Relaxed structures from a DFT study of an O vacancy near the interface of orthorhombic Hf0.5Zr0.5O2(100) on amorphous SiO2

They can include metastable forms and reference structures, such as a clean host or a free molecule. Learned potentials proposed many of the starting structures, and made any amorphous part.

A periodic cell (Hf25O173Si37Zr25), relaxed in HSE06:
260
Lattice="11.3069 0 0 0.0483 11.343 0 0 0 25.8547" pbc="T T T"
O 9.69 7.974 0.007
O 11.19 10.248 0.045
O 2.882 5.989 0.14
O 6.739 1.06 0.195
O 4.952 7.647 0.234
O 9.31 1.883 0.282
O 0.35 6.776 0.307
O 7.267 8.847 0.258
O 4.898 4.131 0.411
O 2.434 10.911 0.357
Hf 1.096 4.965 0.944
Zr 2.405 1.82 0.951
Zr 9.113 4.121 0.953
Hf 3.55 9.297 1.059
Zr 11.291 8.587 1.196
Zr 4.644 5.84 1.295
Zr 6.832 10.683 1.296
Hf 10.458 0.599 1.438
Hf 5.909 2.781 1.373
Hf 8.227 7.392 1.399
O 4.235 1.614 1.78
O 10.908 3.714 1.841
O 8.789 10.75 1.756
O 6.587 6.205 1.87
O 1.855 8.454 1.883
O 7.687 3.328 2.435
O 2.013 3.406 2.437
O 5.313 10.09 2.412
O 0.926 1.092 2.451
O 3.199 5.587 2.65
O 8.884 5.613 2.588
O 9.902 7.931 2.556
O 4.148 7.922 2.665
O 11.028 10.229 2.69
O 6.466 1.026 2.76
O 0.703 6.156 2.93
O 5.292 4.05 3.005
O 7.484 8.701 2.953
O 3.007 10.75 3.014
O 9.792 1.634 3.103
Zr 4.582 0.51 3.615
Zr 0.254 2.853 3.615
Zr 2.416 7.328 3.615
Zr 7.058 5.122 3.655
Zr 9.266 9.697 3.725
Hf 7.95 1.819 4.027
Hf 3.429 4.085 4.018
Hf 10.307 6.304 4.018
Hf 5.649 8.596 3.966
Hf 1.254 10.886 3.983
O 3.516 2.002 4.464
O 10.352 4.252 4.523
O 5.84 6.544 4.475
O 1.266 8.804 4.506
O 8.115 11.112 4.533
O 0.518 1.29 5.021
O 5.072 10.354 5.026
O 7.305 3.57 5.062
O 2.762 5.824 5.117
O 9.58 8.1 5.052
O 1.687 3.558 5.234
O 8.48 5.833 5.225
O 3.961 8.087 5.273
O 10.726 10.384 5.275
O 6.212 1.303 5.356
O 4.695 4.276 5.712
O 0.199 6.545 5.711
O 6.98 8.836 5.661
O 2.491 11.106 5.704
O 9.185 2.042 5.754
Zr 2.313 1.809 6.283
Zr 9.113 4.093 6.303
Zr 4.579 6.352 6.286
Zr 0.082 8.638 6.272
Zr 6.862 10.895 6.29
Hf 10.37 0.644 6.612
Hf 8.125 7.439 6.593
Hf 3.655 9.693 6.614
Hf 5.863 2.893 6.67
Hf 1.37 5.147 6.661
O 6.427 6.262 7.117
O 1.924 8.593 7.141
O 4.136 1.771 7.19
O 10.949 4.008 7.176
O 8.68 10.864 7.184
O 0.828 1.153 7.585
O 9.896 7.976 7.637
O 5.407 10.258 7.647
O 7.63 3.457 7.724
O 3.148 5.685 7.692
O 8.775 5.712 7.846
O 11.037 10.236 7.832
O 1.993 3.417 7.945
O 4.271 8.006 7.877
O 6.524 1.186 7.997
O 0.764 6.298 8.337
O 7.523 8.601 8.317
O 9.78 1.784 8.424
O 5.249 3.987 8.424
O 3.075 10.851 8.37
Zr 6.942 5.244 8.918
Zr 2.507 7.453 8.886
Zr 9.227 9.76 8.886
Zr 4.747 0.665 8.961
Zr 0.185 2.902 8.951
Hf 1.229 10.835 9.149
Hf 10.217 6.439 9.18
Hf 5.706 8.733 9.291
Hf 7.939 1.954 9.362
Hf 3.431 4.058 9.364
O 5.713 6.64 9.693
O 1.221 8.788 9.664
O 10.328 4.38 9.832
O 3.554 1.993 10.007
O 8.324 11.309 9.988
O 0.671 1.236 10.09
O 9.611 8.179 10.224
O 5.193 10.505 10.234
O 2.741 5.854 10.261
O 7.316 3.739 10.422
O 8.422 5.998 10.401
O 10.725 10.403 10.367
O 6.215 1.488 10.649
O 1.618 3.567 10.636
O 3.903 8.236 10.566
O 7.033 8.995 10.933
O 11.322 6.58 11.015
O 9.171 2.244 11.149
O 4.676 4.338 11.057
O 2.278 10.86 11.138
Zr 0.126 8.691 11.447
Zr 2.187 1.563 11.517
Zr 9.056 4.31 11.5
Zr 4.458 6.441 11.456
Hf 9.971 0.432 11.667
Zr 6.734 10.996 11.691
Hf 8.225 7.589 11.823
Hf 1.234 5.289 11.86
Hf 5.924 3.088 12.126
O 6.382 6.419 12.163
O 1.808 8.267 12.308
Hf 3.328 9.527 12.38
O 10.871 4.012 12.526
O 0.278 1.505 12.579
O 8.446 11.158 12.607
O 3.003 5.854 12.84
O 9.868 8.228 12.864
O 10.952 10.361 12.948
O 3.449 1.001 12.998
O 8.79 5.846 12.988
O 6.071 1.304 13.144
O 5.161 10.426 13.097
O 4.617 7.776 13.202
O 1.898 3.291 13.28
O 7.467 3.86 13.26
Si 0.287 2.879 13.407
O 7.289 8.335 13.516
O 4.534 3.444 13.576
Si 6.114 7.284 13.577
Si 4.787 0.539 13.797
O 0.801 5.862 13.782
Si 10.312 9.306 14.014
Si 7.84 5.215 14.164
Si 2.272 6.147 14.336
O 2.686 9.865 14.255
Si 3.169 3.531 14.388
O 6.508 6.076 14.623
O 0.281 8.704 14.781
O 11.047 2.648 14.856
O 2.902 4.911 15.175
O 2.501 7.451 15.237
Si 1.822 8.93 15.235
O 9.222 9.589 15.175
O 4.763 0.687 15.425
O 2.885 2.385 15.496
O 8.726 5.095 15.51
O 0.212 0.202 15.939
Si 11.036 1.718 16.176
Si 4.114 1.845 16.388
O 9.478 1.615 16.574
O 5.102 3.135 16.577
O 9.691 7.394 16.598
Si 9.425 9.014 16.711
Si 9.481 5.798 16.776
O 1.59 9.503 16.76
O 10.842 4.968 17.069
Si 0.225 10.353 17.093
O 0.555 2.563 17.283
O 7.51 2.991 17.464
O 8 9.199 17.557
Si 6.056 3.55 17.814
O 3.655 1.414 17.89
Si 8.758 2.111 17.92
Si 11.133 3.751 18.112
O 8.678 5.548 18.142
O 6.14 5.13 18.182
O 0.355 11.268 18.451
O 8.313 0.801 18.734
O 9.799 3.049 18.737
Si 7.146 8.898 18.937
Si 7.38 5.784 19.036
O 5.534 2.736 19.103
O 5.512 9.01 19.155
O 0.727 4.258 19.328
O 7.369 7.357 19.314
Si 4.224 1.839 19.366
O 1.294 6.833 19.649
O 0.656 9.318 19.939
O 7.723 9.937 20.03
Si 0.23 10.854 20.011
O 4.663 0.507 20.135
Si 8.513 11.333 20.115
O 3.286 2.648 20.425
Si 1.175 5.384 20.362
O 3.132 8.629 20.378
O 7.482 5.04 20.462
Si 1.591 8.168 20.516
O 10.023 10.983 20.48
Si 4.732 8.752 20.579
O 2.637 5.084 20.943
O 1.033 0.372 21.069
O 5.077 4.366 21.248
O 7.934 0.953 21.261
O 5.253 7.427 21.351
Si 3.569 3.895 21.456
O 0.187 5.499 21.646
Si 4.667 0.126 21.712
Si 6.581 4.618 21.733
O 5.062 9.907 21.669
O 1.05 7.925 22.029
O 7.182 3.258 22.334
O 3.245 0.357 22.382
Si 1.674 0.609 22.53
O 5.713 1.028 22.55
Si 7.193 1.662 22.466
Si 0.455 6.615 22.802
O 6.519 5.775 22.865
Si 5.488 7.026 22.903
O 3.35 3.648 23.044
O 1.384 2.093 23.116
O 4.105 6.688 23.648
O 10.414 6.758 23.676
O 1.186 10.905 23.659
O 8.052 1.371 23.809
O 1.629 6.237 23.828
O 6.179 8.229 23.759
Si 2.474 2.814 24.125
Si 2.839 6.941 24.657
O 3.273 1.706 24.963
O 2.677 8.465 25.165
Si 7.923 1.895 25.306
Si 10.2 6.437 25.269
Si 5.884 8.679 25.264
Si 1.124 11.087 25.25
O 1.847 3.557 25.482
O 10.684 4.794 25.529
O 7.44 3.397 25.66
O 5.214 10.101 25.652
O 0.578 1.207 25.78
O 8.65 5.891 25.826

A periodic cell (Hf50O347Si74Zr50, charge +2), relaxed in HSE06:
521
Lattice="11.3553 11.343 0 -11.2586 11.343 0 0 0 25.8547" pbc="T T T"
O -2.681 5.893 0.004
O -1.627 7.984 0.04
O -0.083 10.251 0.032
O 6.804 12.385 0.123
O 2.949 17.334 0.13
O -1.559 19.303 0.057
O 2.846 5.981 0.185
O -6.319 7.625 0.236
O -4.538 12.399 0.209
O -1.958 13.185 0.201
O -0.054 21.551 0.15
O 4.92 7.629 0.262
O -4.02 8.838 0.268
O 7.252 8.813 0.264
O 9.36 13.195 0.279
O 0.428 18.124 0.294
O 0.311 6.758 0.352
O -8.836 10.901 0.407
O 2.469 10.938 0.4
O -6.379 15.45 0.411
O 4.98 15.481 0.392
Zr -2.205 4.103 0.947
Hf 1.065 4.944 0.94
Zr -2.143 15.452 0.934
Hf 1.163 16.317 0.943
Hf -7.715 9.265 1.037
Zr -8.852 13.163 0.957
Zr 2.471 13.174 0.957
Hf 3.559 9.311 1.111
Zr -0.006 8.597 1.196
Zr 4.639 5.811 1.298
Zr -4.467 10.67 1.288
Zr 6.833 10.685 1.259
Hf 5.975 14.112 1.336
Zr 4.703 17.172 1.303
Zr 0.039 19.879 1.275
Hf -3.074 7.397 1.429
Hf -0.795 11.946 1.413
Hf -5.345 14.111 1.376
Hf -3.039 18.721 1.419
Hf 10.494 11.922 1.466
O -0.412 3.7 1.847
O -2.505 10.748 1.751
O 8.774 10.726 1.772
O -7.027 12.951 1.782
O 4.303 12.962 1.787
O -0.345 15.052 1.831
O -4.719 6.217 1.897
O 1.853 8.454 1.918
O -4.681 17.53 1.874
O 1.936 19.806 1.884
O 2.015 3.414 2.432
O -5.999 10.086 2.395
O 5.337 10.095 2.411
O -3.563 14.662 2.422
O 2.063 14.747 2.445
O 7.726 14.673 2.419
O 0.927 1.089 2.474
O 0.981 12.435 2.451
O -2.418 5.609 2.602
O -1.387 7.932 2.576
O -2.376 16.946 2.6
O 3.221 16.929 2.635
O -1.379 19.264 2.602
O 3.236 5.595 2.692
O -7.137 7.903 2.661
O 4.146 7.947 2.719
O -0.264 10.236 2.682
O 6.539 12.368 2.731
O -0.248 21.564 2.743
O -4.788 12.362 2.76
O 0.737 17.547 2.925
O 0.72 6.133 2.955
O -3.816 8.719 2.96
O 7.483 8.664 2.992
O 3.032 10.748 3.027
O -5.958 15.378 3.011
O 5.334 15.406 2.984
O -1.519 1.632 3.117
O -8.297 10.757 3.07
O -1.463 12.98 3.08
Zr 0.26 2.853 3.618
Zr 2.409 7.317 3.63
Zr -6.677 11.854 3.616
Zr 4.663 11.859 3.616
Zr 0.304 14.19 3.604
Zr 2.478 18.682 3.616
Zr -4.251 5.123 3.652
Zr -2.022 9.705 3.72
Zr -4.201 16.459 3.656
Zr 9.248 9.689 3.754
Hf 3.436 4.083 4.03
Hf -0.995 6.301 4.021
Hf -5.652 8.599 3.962
Hf 5.659 8.595 3.992
Hf -10.056 10.891 4.003
Hf 1.271 10.887 3.978
Hf -3.302 13.159 4.012
Hf 7.998 13.163 4.024
Hf 3.481 15.428 4.007
Hf -0.956 17.648 4.036
O -0.953 4.247 4.531
O -5.465 6.548 4.486
O 5.857 6.54 4.505
O 1.286 8.81 4.524
O -3.178 11.116 4.531
O -7.735 13.348 4.478
O 3.572 13.342 4.462
O -0.897 15.599 4.524
O 1.315 20.145 4.523
O 8.11 11.119 4.552
O 0.513 1.298 5.039
O -6.226 10.354 5.024
O 5.084 10.355 5.038
O 0.581 12.63 5.019
O 2.773 5.826 5.146
O -1.716 8.105 5.06
O -3.943 14.908 5.053
O 7.359 14.913 5.057
O 2.818 17.169 5.111
O -1.676 19.442 5.09
O 1.693 3.564 5.238
O -2.822 5.834 5.226
O 1.744 14.902 5.236
O -7.35 8.094 5.27
O 3.999 8.082 5.345
O -0.568 10.385 5.265
O 6.247 12.654 5.341
O -2.777 17.179 5.259
O -0.537 21.728 5.31
O -5.04 12.647 5.35
O 0.207 6.548 5.72
O -4.322 8.837 5.659
O 6.999 8.846 5.709
O -8.823 11.113 5.732
O 2.502 11.101 5.722
O -2.055 13.389 5.738
O -6.546 15.628 5.717
O 4.748 15.624 5.707
O 0.252 17.891 5.728
O 9.226 13.383 5.765
Zr -2.187 4.094 6.298
Zr 4.596 6.341 6.299
Zr 0.099 8.642 6.268
Zr -4.433 10.893 6.277
Zr 6.863 10.911 6.303
Zr -8.941 13.159 6.292
Zr 2.38 13.15 6.275
Zr -2.134 15.43 6.298
Zr 4.635 17.7 6.279
Zr 0.133 19.987 6.283
Hf -3.168 7.442 6.582
Hf -7.648 9.7 6.61
Hf 3.67 9.698 6.644
Hf -0.871 11.989 6.592
Hf 10.421 11.997 6.623
Hf 1.431 16.491 6.648
Hf -3.118 18.789 6.624
Hf 1.384 5.153 6.662
Hf -5.384 14.23 6.656
Hf 5.917 14.247 6.662
O -4.873 6.272 7.115
O -0.345 4.016 7.176
O 1.942 8.585 7.154
O -2.611 10.873 7.173
O 8.681 10.868 7.219
O -7.112 13.124 7.198
O 4.199 13.117 7.196
O -0.3 15.365 7.177
O -4.834 17.65 7.176
O 1.971 19.954 7.167
O 0.832 1.169 7.598
O -1.397 7.978 7.641
O -5.897 10.266 7.64
O 0.89 12.502 7.587
O 3.166 5.697 7.721
O 5.424 10.264 7.664
O -3.625 14.803 7.704
O 7.681 14.812 7.721
O 3.199 17.036 7.694
O -1.354 19.329 7.674
O -2.521 5.718 7.841
O -0.252 10.237 7.819
O 2.02 3.435 7.949
O -7.034 8.013 7.871
O 2.051 14.766 7.944
O -2.483 17.062 7.887
O -0.221 21.592 7.862
O 4.282 8.034 8
O -4.728 12.529 7.976
O 6.589 12.538 7.991
O -3.772 8.61 8.305
O -1.52 1.8 8.431
O 0.783 6.3 8.354
O 7.547 8.613 8.414
O -8.23 10.869 8.377
O 3.094 10.866 8.394
O -1.461 13.138 8.398
O 5.301 15.343 8.418
O -5.997 15.369 8.421
O 0.822 17.645 8.351
Zr 0.198 2.926 8.939
Zr -4.356 5.255 8.906
Zr 2.494 7.457 8.906
Zr -2.064 9.76 8.867
Zr 9.242 9.79 8.913
Zr 0.249 14.255 8.937
Zr -4.322 16.59 8.926
Zr 2.556 18.808 8.885
Zr -6.507 12.014 8.951
Zr 4.816 12.017 8.96
Hf 1.234 10.858 9.136
Hf -1.089 6.452 9.178
Hf -10.072 10.846 9.16
Hf -1.011 17.786 9.183
Hf -5.586 8.733 9.262
Hf -3.296 13.285 9.31
Hf 3.446 4.13 9.368
Hf 5.738 8.731 9.359
Hf 8 13.316 9.357
Hf 3.483 15.421 9.35
O -5.595 6.65 9.683
O 1.255 8.815 9.678
O 1.268 20.136 9.708
O -0.972 4.394 9.831
O 5.806 6.672 9.836
O -0.913 15.733 9.825
O -2.988 11.301 9.951
O 8.331 11.326 10.027
O 3.612 13.349 10.01
O -7.651 13.399 10.026
O 0.679 1.263 10.094
O 0.714 12.599 10.097
O -1.684 8.193 10.226
O -6.125 10.49 10.22
O 5.275 10.519 10.241
O 2.803 5.921 10.312
O 2.785 17.208 10.268
O -1.623 19.53 10.266
O -2.875 6.013 10.391
O -0.571 10.414 10.353
O -3.919 15.06 10.373
O 7.375 15.094 10.407
O -0.524 21.764 10.422
O -7.417 8.234 10.549
O -2.809 17.34 10.452
O 1.635 3.616 10.603
O -5.035 12.807 10.597
O 6.265 12.864 10.637
O 1.675 14.924 10.642
O 4.014 8.295 10.757
O -4.261 8.987 10.915
O 0.034 6.608 11.009
O 4.727 15.7 11.049
O -9.016 10.895 11.103
O 2.249 10.888 11.117
O -2.05 13.579 11.104
O -6.507 15.776 11.068
O 0.047 17.938 11.062
O -2.126 2.252 11.156
O 7.137 9.021 11.152
Zr 4.524 17.787 11.447
Zr -2.249 4.319 11.487
Zr 0.139 8.711 11.451
Zr 2.237 12.943 11.503
Zr -9.067 12.957 11.477
Zr -2.176 15.608 11.48
Zr 0.183 20.054 11.499
Zr 4.528 6.512 11.587
Zr -4.517 10.972 11.635
Zr 6.772 11.05 11.699
Hf -1.237 11.787 11.659
Hf 10.026 11.798 11.718
Hf -3.054 7.597 11.824
Hf -2.905 18.881 11.802
Hf 1.249 5.322 11.856
Hf 1.301 16.655 11.88
Hf -5.358 14.365 12.012
O -4.905 6.427 12.148
Hf 5.958 14.441 12.106
O 1.819 8.318 12.329
Hf -7.937 9.541 12.251
O 1.858 19.653 12.347
O 6.504 6.799 12.374
Hf 3.293 9.639 12.39
O -0.434 4.033 12.52
O -0.378 15.387 12.53
O 0.288 1.524 12.619
O -2.822 11.158 12.571
O 0.345 12.876 12.591
O 8.46 11.211 12.677
O 3.059 17.246 12.844
O 2.999 5.874 12.852
O -1.41 8.242 12.878
O -0.324 10.378 12.945
O -7.755 12.388 12.901
O -2.515 5.849 12.974
O -6.123 10.396 13.001
O 3.486 12.236 12.959
O -2.505 17.145 13.04
O -1.386 19.565 13.044
O -0.299 21.702 13.026
O 5.207 10.385 13.109
O -5.152 12.616 13.108
O 6.094 12.65 13.132
O -3.785 15.094 13.097
O 1.915 3.348 13.195
O -6.675 7.785 13.177
O 7.5 15.203 13.224
O 1.937 14.688 13.297
Si 0.308 2.922 13.402
Si 0.336 14.25 13.415
O 4.583 7.654 13.497
O -4.003 8.344 13.508
O -6.69 14.798 13.533
O 4.546 14.782 13.548
Si -5.182 7.295 13.559
Si -6.453 11.84 13.683
O 0.803 5.88 13.781
Si 4.834 11.847 13.785
O 0.864 17.294 13.797
Si 6.053 7.211 13.917
Si -0.986 9.341 14.019
Si -3.486 5.208 14.128
O -8.549 9.98 14.127
Si -3.463 16.355 14.107
Si -0.865 20.684 14.169
Si 3.186 3.586 14.292
O 2.691 9.885 14.278
Si 2.339 17.587 14.34
Si 2.266 6.178 14.352
Si 3.212 14.936 14.404
O -4.801 6.082 14.604
O 7.044 8.28 14.62
O -4.816 17.125 14.63
O -0.279 14.033 14.837
O -0.153 2.739 14.895
O 0.266 8.782 14.852
O -2.135 9.676 15.108
O 0.426 20.361 15.093
O 2.915 4.916 15.156
O 9.173 9.594 15.223
O 2.966 16.334 15.174
O 2.575 18.921 15.223
Si 2.048 20.466 15.24
O 2.443 7.46 15.295
Si 1.824 8.965 15.264
O -6.536 11.938 15.323
O -8.429 13.711 15.324
O 4.772 12.011 15.401
O -2.621 16.029 15.44
O -2.593 5.03 15.457
O 2.902 13.764 15.481
Si 8.109 8.531 15.848
O 0.34 11.685 16.011
O -10.341 11.945 16.186
Si -7.232 13.106 16.176
Si -0.276 13.157 16.189
O -2.288 18.53 16.174
Si -0.048 1.9 16.262
Si 4.132 13.181 16.349
O -1.847 7.422 16.416
O -6.324 14.373 16.53
O 5.127 14.467 16.483
Si -2.156 9.008 16.599
O 9.787 12.841 16.628
O -1.833 12.979 16.58
Si -1.906 5.84 16.688
O -8.968 9.878 16.716
Si -2.092 16.988 16.65
O 1.699 9.6 16.771
O -0.491 5.121 17.024
O 7.596 14.342 17.148
O -0.63 16.46 17.106
O 7.271 9.035 17.15
Si 0.457 10.551 17.189
Si -9.382 11.306 17.307
O 0.491 14.075 17.271
O 0.637 2.829 17.383
O -3.591 9.187 17.383
O -0.948 9.742 17.405
O -3.926 14.257 17.458
O -7.953 12.436 17.618
Si 6.151 14.845 17.669
Si 8.807 13.487 17.758
Si -5.392 14.758 17.794
O 3.72 12.739 17.854
Si -2.605 13.466 17.903
O -2.919 16.784 17.998
Si -0.269 3.95 18.128
O -2.658 5.587 18.077
Si -0.28 15.216 18.117
O 6.188 16.413 18.079
O -5.416 16.31 18.235
O 0.7 11.418 18.539
O -1.596 3.14 18.615
O 8.108 12.32 18.608
Si 6.859 8.864 18.734
O -3.076 12.18 18.732
O -1.613 14.469 18.703
O -9.983 11.487 18.767
Si -3.976 5.776 18.948
Si -4.233 8.898 18.869
O -6.026 13.773 18.911
O 5.684 14.008 18.972
Si -4.147 17.078 18.964
O 7.104 7.323 19.119
O -4.076 7.345 19.193
O 5.306 9.043 19.198
O -5.826 9.103 19.223
Si -7.361 13.005 19.293
Si 4.35 13.155 19.308
O 0.634 15.677 19.333
O 0.524 4.429 19.405
O 7.76 9.904 19.596
O 10.111 11.101 19.597
O 1.251 6.947 19.749
O 1.376 18.18 19.664
Si 8.528 11.316 19.79
O -3.407 9.839 19.891
O 0.686 20.657 19.851
Si 0.39 22.217 19.926
O 0.521 9.405 20.036
Si 0.293 10.985 20.043
O -6.992 11.664 20.047
Si -2.793 11.317 20.061
O 4.778 11.827 20.099
O -8.238 13.931 20.276
O -3.822 5.061 20.374
Si 1.116 5.49 20.421
O -8.193 8.653 20.423
O -1.236 11.285 20.375
O 3.409 13.965 20.359
O -3.96 16.419 20.413
Si 1.218 16.733 20.373
O 3.014 8.763 20.542
Si 1.613 19.532 20.51
Si 1.476 8.284 20.629
Si -6.592 8.758 20.635
Si 4.62 8.779 20.66
O 2.601 5.069 20.861
O 2.685 16.356 20.891
O 1.161 11.746 21.146
O -6.28 15.453 21.135
O 8.233 12.033 21.207
O 5.173 15.636 21.198
O -10.621 11.599 21.306
O -3.485 12.078 21.276
Si 3.428 3.803 21.359
O -6.039 7.43 21.37
O 5.131 7.416 21.373
Si 3.654 15.198 21.414
Si 6.691 15.885 21.645
O 0.18 5.552 21.732
O -6.284 9.93 21.724
O 5.083 9.914 21.716
Si -6.783 11.445 21.674
Si 4.798 11.491 21.687
Si -4.817 15.868 21.665
O 0.257 16.87 21.671
O 1.029 19.331 22.011
O 0.941 8.012 22.135
O 7.399 14.501 22.081
O -4.088 14.537 22.184
O -8.209 11.661 22.327
Si 7.447 12.908 22.316
O 3.413 11.815 22.402
O 5.947 12.336 22.432
O -5.754 12.482 22.358
Si -4.198 12.949 22.39
Si -9.766 11.876 22.635
Si 1.829 11.985 22.581
O -4.751 5.68 22.805
O -4.951 16.985 22.822
Si 0.503 18.004 22.809
O 3.187 3.558 22.937
Si 0.392 6.675 22.88
Si -5.764 6.95 22.9
Si 5.389 6.974 22.915
O 3.448 14.986 23.014
O 1.23 2.022 23.2
O 1.479 13.454 23.163
O 4.015 6.69 23.686
O -0.973 6.779 23.719
O 1.321 10.904 23.686
O 8.211 12.725 23.74
O 4.209 17.971 23.655
O -0.839 18.126 23.694
O -5.058 8.142 23.766
O 6.16 8.123 23.78
O -10.154 10.796 23.77
O -3.398 12.679 23.771
O 1.711 17.636 23.794
O 1.558 6.278 23.901
Si 2.379 2.771 24.113
Si 2.583 14.188 24.136
Si 2.936 18.279 24.643
Si 2.781 6.961 24.723
O -8.027 13.036 24.939
O 3.382 13.089 24.989
O 2.799 19.807 25.143
O 2.63 8.481 25.233
Si 8.005 13.219 25.245
Si -1.144 6.438 25.305
Si -5.384 8.644 25.251
Si 5.867 8.633 25.273
Si -10.173 11.034 25.347
Si 1.175 11.088 25.269
Si -3.375 13.222 25.27
Si -1.049 17.784 25.282
O 1.81 3.546 25.471
O -0.65 4.787 25.528
O 1.929 14.924 25.485
O -0.562 16.145 25.533
O -6.06 10.072 25.617
O 5.207 10.066 25.642
O -3.825 14.73 25.647
O 7.514 14.719 25.614
O 0.581 1.167 25.825
O 0.657 12.553 25.778
O -2.605 17.226 25.83
